Relaxed surfaces of LuWC2 (Fd-3m)

Miller indices refer to the conventional cell with roughly a = 9.2 Å. A slab's termination, or an adsorbate's site, needn't be the most stable one. Unless it was free, the lattice is the bulk crystal's, which may come from another functional.

A (100) slab (24 C, 12 Lu and 12 W atoms), relaxed in r2SCAN:
48
Lattice="6.4465 0 0 0 6.4465 0 0 0 26.8031" pbc="T T F"
C 0.185 0 7.644
C 3.038 0 7.644
Lu 4.835 1.61 7.593
Lu 4.835 4.836 7.593
C 0.15 3.223 7.737
C 3.073 3.223 7.737
W 1.612 1.635 7.968
W 1.612 4.812 7.968
C 1.612 1.736 9.895
C 1.612 4.711 9.895
Lu 3.273 0 10.036
Lu 6.397 0 10.036
C 4.835 1.701 9.977
C 4.835 4.746 9.977
W 3.412 3.223 10.081
W 6.258 3.223 10.081
C 3.334 3.223 12.155
C 6.336 3.223 12.155
C 3.321 0 12.341
C 6.349 0 12.341
Lu 1.612 1.608 12.274
W 4.835 1.553 12.313
Lu 1.612 4.838 12.274
W 4.835 4.894 12.313
W 3.282 0 14.49
W 6.388 0 14.49
C 4.835 1.514 14.462
Lu 3.226 3.223 14.529
Lu 6.443 3.223 14.529
C 4.835 4.933 14.462
C 1.612 1.501 14.649
C 1.612 4.945 14.649
W 1.612 1.423 16.722
W 1.612 5.024 16.722
C 0.089 0 16.827
C 3.134 0 16.827
Lu 4.835 1.562 16.768
Lu 4.835 4.884 16.768
C 0.124 3.223 16.908
C 3.099 3.223 16.908
W 0.023 3.223 18.835
W 3.2 3.223 18.835
C 1.612 1.761 19.066
C 1.612 4.685 19.066
Lu 3.225 0 19.211
Lu 6.445 0 19.211
C 4.835 1.796 19.159
C 4.835 4.65 19.159
